Relaxed surfaces of MgLi12Zn12In4Ge16 (I-43m)

Miller indices refer to the conventional cell with roughly a = 11.9 Å. A slab's termination, or an adsorbate's site, needn't be the most stable one. Unless it was free, the lattice is the bulk crystal's, which may come from another functional.

A (100) slab (32 Ge, 8 In, 24 Li, 2 Mg and 24 Zn atoms), relaxed in PBEsol with the first 41 atoms held:
90
Lattice="11.8422 0 0 0 11.8422 0 0 0 24.832" pbc="T T F"
Mg 0 0 10.235
Zn 2.901 0 10.235
Zn 8.941 0 10.235
Zn 0 2.901 10.235
Zn 5.921 2.961 10.235
Li 8.829 3.013 10.218
Zn 2.961 5.921 10.235
Zn 8.882 5.921 10.235
Li 3.013 8.829 10.218
Zn 0 8.941 10.235
Zn 5.921 8.882 10.235
Li 3.013 3.013 10.253
Li 8.829 8.829 10.253
Ge 7.226 1.264 11.5
Ge 10.578 4.617 11.5
Ge 4.657 4.657 11.54
Ge 1.264 7.226 11.5
Ge 7.185 7.185 11.54
Ge 4.617 10.578 11.5
Ge 1.506 1.506 11.741
Ge 10.337 10.337 11.741
Zn 0 0 13.137
Li 5.938 2.908 13.143
In 8.986 2.856 13.091
Li 2.908 5.938 13.143
Li 8.935 5.904 13.143
Li 5.904 8.935 13.143
In 2.856 8.986 13.091
Li 3.013 0.017 13.249
Zn 5.921 0 13.196
Li 0.017 3.013 13.249
Zn 0 5.921 13.196
Li 11.825 8.829 13.249
Li 8.829 11.825 13.249
In 3.065 3.065 13.301
Zn 5.921 5.921 13.255
In 8.777 8.777 13.301
Ge 7.427 4.415 14.651
Ge 4.415 7.427 14.651
Ge 10.578 1.264 14.852
Ge 1.264 10.578 14.852
In 8.91 2.932 6.438
In 2.932 8.91 6.438
Li 5.595 3.329 7.268
Li 3.329 5.595 7.268
Li 8.513 6.247 7.268
Li 6.247 8.513 7.268
Zn 0 0 7.443
In 1.9 1.9 7.574
In 9.942 9.942 7.574
Li 7.433 1.359 8.409
Li 10.484 4.409 8.409
Li 1.359 7.433 8.409
Li 4.409 10.484 8.409
Ge 4.434 1.492 8.548
Ge 10.271 1.571 8.546
Ge 7.547 4.295 8.54
Ge 1.492 4.434 8.548
Ge 10.35 7.408 8.548
Ge 4.295 7.547 8.54
Ge 1.571 10.271 8.546
Ge 7.408 10.35 8.548
Zn 5.921 5.921 9.404
Zn 5.921 0 9.855
Zn 0 5.921 9.855
Ge 4.716 1.359 14.982
Ge 1.359 4.716 14.982
Ge 10.483 7.126 14.982
Ge 7.126 10.483 14.982
Mg 5.921 5.921 15.96
Zn 8.866 0.006 16.06
Zn 11.836 2.976 16.06
Zn 0.006 8.866 16.06
Zn 2.976 11.836 16.06
Zn 5.816 3.268 16.347
Zn 3.268 5.816 16.347
Zn 8.575 6.026 16.347
Zn 6.026 8.575 16.347
Li 8.899 2.943 16.35
Li 2.943 8.899 16.35
Li 2.941 2.941 16.56
Li 8.901 8.901 16.56
Ge 6.7 0.949 16.828
Ge 10.893 5.142 16.828
Ge 0.949 6.7 16.828
Ge 5.142 10.893 16.828
Ge 0.871 0.871 16.952
Ge 10.971 10.971 16.952
Ge 4.94 4.94 18.16
Ge 6.902 6.902 18.16

A (110) slab (32 Ge, 8 In, 24 Li, 2 Mg and 24 Zn atoms), relaxed in PBEsol with the first 44 atoms held:
90
Lattice="10.2556 0 0 -3.4185 9.6691 0 0 0 29.4191" pbc="T T F"
Mg 0 0 11.505
Ge 2.608 0 11.505
In 5.309 0 11.505
Zn 1.675 2.369 11.505
Ge -0.869 2.459 11.505
Li 6.786 2.475 11.505
Ge 5.632 4.867 11.505
In -1.77 5.006 11.505
Ge 2.712 6.932 11.505
Li 0.071 7.223 11.505
Zn 5.162 7.3 11.505
Ge 2.665 3.769 13.293
Li 3.49 1.223 13.624
Zn 8.581 1.184 13.557
Zn 5.128 3.626 13.598
Li -0.01 3.698 13.624
Zn 1.709 6.043 13.598
Li 6.827 5.985 13.648
Li 3.367 8.432 13.648
Ge 5.968 8.44 13.634
Zn -1.743 8.485 13.557
Ge 6.13 1.369 13.875
Ge -0.753 6.236 13.875
In 1.649 2.332 15.544
Li 3.408 4.82 15.617
Zn 5.128 0 15.692
Ge 9.05 2.401 15.663
Ge 6.084 4.498 15.72
Zn -1.709 4.835 15.692
Ge 2.213 7.235 15.72
Ge -0.753 9.333 15.663
In 5.067 7.166 15.84
Li 6.827 9.655 15.767
Ge 6.084 1.401 17.508
Ge -0.707 6.203 17.508
Li 3.408 1.151 17.736
Li -0.051 3.597 17.736
Ge 2.549 3.605 17.749
Zn 8.546 1.209 17.785
Zn 5.094 3.65 17.827
Zn 1.743 6.019 17.827
Li 6.908 6.058 17.76
Zn -1.709 8.46 17.785
Li 3.408 8.532 17.76
Ge -0.08 7.493 7.023
Li 4.614 9.476 7.032
Ge 7.228 2.357 7.156
Ge 4.655 2.375 7.321
Ge 2.368 8.214 7.417
Zn 3.51 0.185 7.816
Li 2.772 4.02 7.988
In 4.478 6.514 8.128
In 1.141 1.454 8.678
Zn 8.054 4.042 8.728
Ge 5.956 0.776 8.829
Zn 5.411 4.054 9.034
Ge 6.165 8.69 9.031
Ge -0.764 6.046 9.061
Zn 1.7 6.512 9.239
Zn 8.554 1.379 9.338
Zn -1.546 8.433 9.358
Li 6.912 6.34 9.591
Li 0.472 3.974 9.78
Li 3.748 8.593 9.844
Li 3.832 1.988 10.006
Ge 3.089 4.51 10.629
Ge 6.121 8.654 18.213
Ge 2.306 0.112 19.841
Ge -0.664 2.215 19.841
Li 6.914 2.488 19.761
Zn 4.991 7.053 19.796
Li 0.049 7.348 19.765
Mg 3.381 4.78 19.914
Ge 6.025 4.828 19.914
Ge 2.551 7.291 19.92
In 5.171 0.219 19.951
Zn 1.78 2.519 19.972
In -1.513 4.937 19.951
Ge 6.28 8.876 20.917
Zn 8.207 1.065 21.467
Zn -1.729 8.093 21.471
Zn 4.978 3.32 21.646
Zn 1.487 5.795 21.652
Li 6.783 6.142 22.026
Li 3.539 8.436 22.035
Li 3.327 1.092 22.188
Li -0.074 3.497 22.186
Ge 2.554 3.602 22.159
Ge 6.008 1.224 22.331
Ge -0.837 6.071 22.32

A (111) slab (48 Ge, 12 In, 36 Li, 3 Mg and 36 Zn atoms), relaxed in PBEsol with the first 45 atoms held:
135
Lattice="16.7473 0 0 8.3737 14.5036 0 0 0 23.018" pbc="T T F"
Zn 4.187 0 10.649
Zn 12.561 0 10.649
In 8.374 0.171 10.589
Zn 2.093 3.626 10.649
Zn 14.654 3.626 10.649
Zn 6.322 3.65 10.615
Zn 10.425 3.65 10.615
In 4.335 7.166 10.589
Zn 8.374 7.203 10.615
In 12.412 7.166 10.589
Zn 6.28 10.878 10.649
Zn 10.467 10.878 10.649
Zn 16.747 7.3 10.683
Zn 14.696 10.854 10.683
Zn 18.799 10.854 10.683
In 0 0 10.831
Ge 16.747 4.867 11.153
Ge 12.589 12.07 11.153
Ge 20.906 12.07 11.153
Ge 8.374 4.835 11.548
Ge 14.618 8.44 11.489
Ge 18.877 8.44 11.489
Ge 16.747 12.128 11.489
Ge 6.003 1.401 11.605
Ge 10.744 1.401 11.605
Ge 4.215 4.498 11.605
Ge 12.532 4.498 11.605
Ge 6.586 8.604 11.605
Ge 10.162 8.604 11.605
Ge 2.37 1.369 11.652
Ge 14.377 1.369 11.652
Ge 8.374 11.767 11.652
Li 16.747 2.475 12.307
Li 14.604 5.985 12.348
Li 18.89 5.985 12.348
Li 12.486 9.655 12.348
Li 21.009 9.655 12.348
Li 10.517 13.266 12.307
Li 22.978 13.266 12.307
Li 14.629 13.367 12.348
Li 18.866 13.367 12.348
Li 8.374 2.388 12.429
Li 6.255 6.058 12.429
Li 10.492 6.058 12.429
Mg 16.747 9.669 12.358
In 4.079 2.355 7.156
In 12.668 2.355 7.156
In 8.374 9.794 7.156
Zn 8.374 2.431 7.497
Zn 6.292 6.036 7.497
Zn 10.455 6.036 7.497
In 16.747 9.669 7.634
Ge 6.288 3.63 7.794
Ge 10.459 3.63 7.794
Zn 14.609 6.024 7.809
Zn 18.886 6.024 7.809
Ge 8.374 7.243 7.794
Zn 12.521 9.64 7.809
Zn 20.973 9.64 7.809
Zn 14.66 13.344 7.809
Zn 18.835 13.344 7.809
Ge 8.374 0.071 7.895
Zn 16.747 2.401 7.891
Ge 4.248 7.216 7.895
Ge 12.499 7.216 7.895
Zn 10.453 13.303 7.891
Zn 23.042 13.303 7.891
Ge 14.763 3.679 8.064
Ge 18.731 3.679 8.064
Ge 10.568 10.946 8.064
Ge 22.927 10.946 8.064
Ge 12.552 14.382 8.064
Ge 20.943 14.382 8.064
Ge 0 0 8.16
Ge 16.747 7.049 8.172
Ge 14.478 10.979 8.172
Ge 19.017 10.979 8.172
Mg 8.374 4.835 8.935
Li 14.615 8.438 8.868
Li 18.88 8.438 8.868
Li 16.747 12.131 8.868
Li 6.177 1.327 8.98
Li 10.571 1.327 8.98
Li 4.237 4.686 8.98
Li 12.51 4.686 8.98
Li 6.434 8.491 8.98
Li 10.313 8.491 8.98
Li 2.199 1.269 9.074
Li 14.549 1.269 9.074
Li 8.374 11.965 9.074
Ge 4.235 2.445 13.24
Ge 12.512 2.445 13.24
Ge 8.374 9.613 13.24
Zn 1.576 0.91 13.959
Zn 15.171 0.91 13.959
Zn 6.737 1.03 14.021
Zn 10.01 1.03 14.021
Zn 4.261 5.32 14.021
Zn 12.487 5.32 14.021
Zn 5.897 8.154 14.021
Zn 10.85 8.154 14.021
Zn 8.374 12.684 13.959
In 16.747 4.918 14.067
Zn 14.675 8.473 14.131
Zn 18.82 8.473 14.131
In 12.633 12.045 14.067
In 20.862 12.045 14.067
Zn 16.747 12.062 14.131
In 8.374 4.835 14.213
Ge 14.546 6.153 14.997
Ge 18.949 6.153 14.997
Ge 12.602 9.521 14.997
Ge 20.893 9.521 14.997
Ge 16.747 9.669 14.968
Ge 14.803 13.333 14.997
Ge 18.691 13.333 14.997
Li 4.215 0.309 15.077
Li 12.532 0.309 15.077
Li 2.375 3.496 15.077
Li 14.372 3.496 15.077
Li 6.534 10.698 15.077
Li 10.214 10.698 15.077
Ge 16.747 2.424 15.162
Ge 10.473 13.292 15.162
Ge 23.022 13.292 15.162
Ge 8.374 2.335 15.28
Ge 6.209 6.084 15.28
Ge 10.538 6.084 15.28
Li 6 3.464 15.372
Li 10.748 3.464 15.372
Li 8.374 7.576 15.372
Li 16.747 7.285 15.916
Li 14.682 10.861 15.916
Li 18.812 10.861 15.916
Mg 0 0 16.247

A (211) slab (48 Ge, 12 In, 36 Li, 3 Mg and 36 Zn atoms), relaxed in PBEsol with the first 45 atoms held:
135
Lattice="10.2556 0 0 0 16.7473 0 0 0 27.7211" pbc="T T F"
Ge 2.549 2.129 12.013
Li 10.205 2.143 12.005
Zn 5.128 6.28 12.033
Zn 5.128 10.467 12.033
Ge 2.549 14.618 12.013
Li 10.205 14.604 12.005
Zn 5.094 2.052 12.057
Li 10.246 6.255 12.105
Li 10.246 10.492 12.105
Zn 5.094 14.696 12.057
Ge 2.665 6.586 12.177
Ge 2.665 10.162 12.177
Ge 6.084 4.158 12.906
Ge 6.084 12.589 12.906
Mg 3.419 0 13.242
Ge 6.026 0 13.242
In 8.728 0 13.242
Zn 8.546 4.187 13.242
Li 3.408 4.262 13.228
Li 3.408 12.486 13.228
Zn 8.546 12.561 13.242
Ge 5.632 8.374 13.275
In 8.486 8.374 13.413
Zn 1.743 2.052 14.426
Li 6.827 6.231 14.393
Li 6.827 10.517 14.393
Zn 1.743 14.696 14.426
Li 6.908 2.119 14.465
Zn 1.709 6.28 14.451
Zn 1.709 10.467 14.451
Li 6.908 14.629 14.465
Ge 9.549 2.37 14.61
Ge 9.502 6.003 14.643
Ge 9.502 10.744 14.643
Ge 9.549 14.377 14.61
Ge 2.712 8.374 15.339
Zn 5.094 0 15.611
In 5.067 4.039 15.574
Ge 2.213 4.158 15.643
Li 0.071 8.374 15.63
Ge 2.213 12.589 15.643
In 5.067 12.709 15.574
Ge 2.549 0 15.701
Li 10.205 0 15.717
Zn 5.162 8.374 15.707
Ge 9.148 5.875 7.085
Li 6.813 6.701 7.126
Li 6.813 10.047 7.126
Ge 9.148 10.872 7.085
Zn 1.823 2.21 7.485
Zn 1.823 14.537 7.485
Zn 1.222 6.255 7.667
Zn 1.222 10.492 7.667
Mg 9.647 8.374 7.789
Ge 9.79 1.208 7.904
Ge 9.79 15.539 7.904
Ge 2.635 4.32 8.114
Ge 2.635 12.428 8.114
Ge 2.308 0 8.237
In 5.121 0 8.318
Ge 2.329 8.374 8.255
Li 10.244 3.915 8.382
In 4.97 8.374 8.444
Li 10.244 12.833 8.382
Li 7.525 4.2 8.498
Li 7.525 12.547 8.498
Zn 4.898 4.231 8.924
Zn 4.898 12.516 8.924
Li 3.412 2.087 9.643
Ge 6.018 2.187 9.594
Li 3.352 6.37 9.64
Zn 8.621 6.36 9.582
Li 3.352 10.378 9.64
Zn 8.621 10.387 9.582
Ge 6.018 14.56 9.594
Li 3.412 14.661 9.643
Ge 6.1 6.192 9.7
Ge 6.1 10.555 9.7
Zn 8.426 2.112 9.872
Zn 8.426 14.636 9.872
Ge 9.641 0 10.373
In 1.658 4.326 10.733
Zn 1.7 8.374 10.729
In 1.658 12.421 10.733
Zn 1.87 0 10.79
Li 6.869 0 10.823
Ge 9.099 4.268 10.834
Ge 9.463 8.374 10.774
Ge 9.099 12.479 10.834
Li 6.842 8.374 10.897
Li 3.352 6.231 16.797
Li 3.352 10.516 16.797
Zn 8.689 1.834 16.913
Li 3.44 2.131 16.912
Ge 6.05 6.175 16.926
Zn 8.599 6.331 16.949
Zn 8.599 10.416 16.949
Ge 6.05 10.572 16.926
Li 3.44 14.616 16.912
Zn 8.689 14.914 16.913
Ge 9.874 4.131 17.01
Ge 9.874 12.617 17.01
Ge 6.259 1.323 17.455
Ge 6.259 15.424 17.455
Li 7.148 3.848 17.879
Li 7.148 12.9 17.879
Mg 6.985 8.374 17.967
Ge 9.927 0 18.12
In 2.154 8.374 18.074
Zn 1.824 4.153 18.181
Ge 9.681 8.374 18.182
Zn 1.824 12.594 18.181
In 2.26 0 18.371
Ge 4.388 4.364 18.73
Ge 4.388 12.383 18.73
Zn 4.854 6.981 19.091
Zn 4.854 9.766 19.091
Li 10.117 2.412 19.187
Li 0.002 5.961 19.211
Li 0.002 10.786 19.211
Li 10.117 14.335 19.187
Zn 4.651 1.918 19.318
Zn 4.651 14.829 19.318
Zn 8.203 0 19.639
Ge 2.607 6.08 19.694
Ge 2.607 10.667 19.694
Ge 2.354 2.344 19.866
In 7.325 5.78 19.912
In 7.325 10.967 19.912
Ge 2.354 14.404 19.866
Ge 5.938 0 20.038
Zn 8.495 8.374 20.292
Li 3.403 0 20.93
Ge 6.097 8.374 20.886
Li 3.415 8.374 20.956
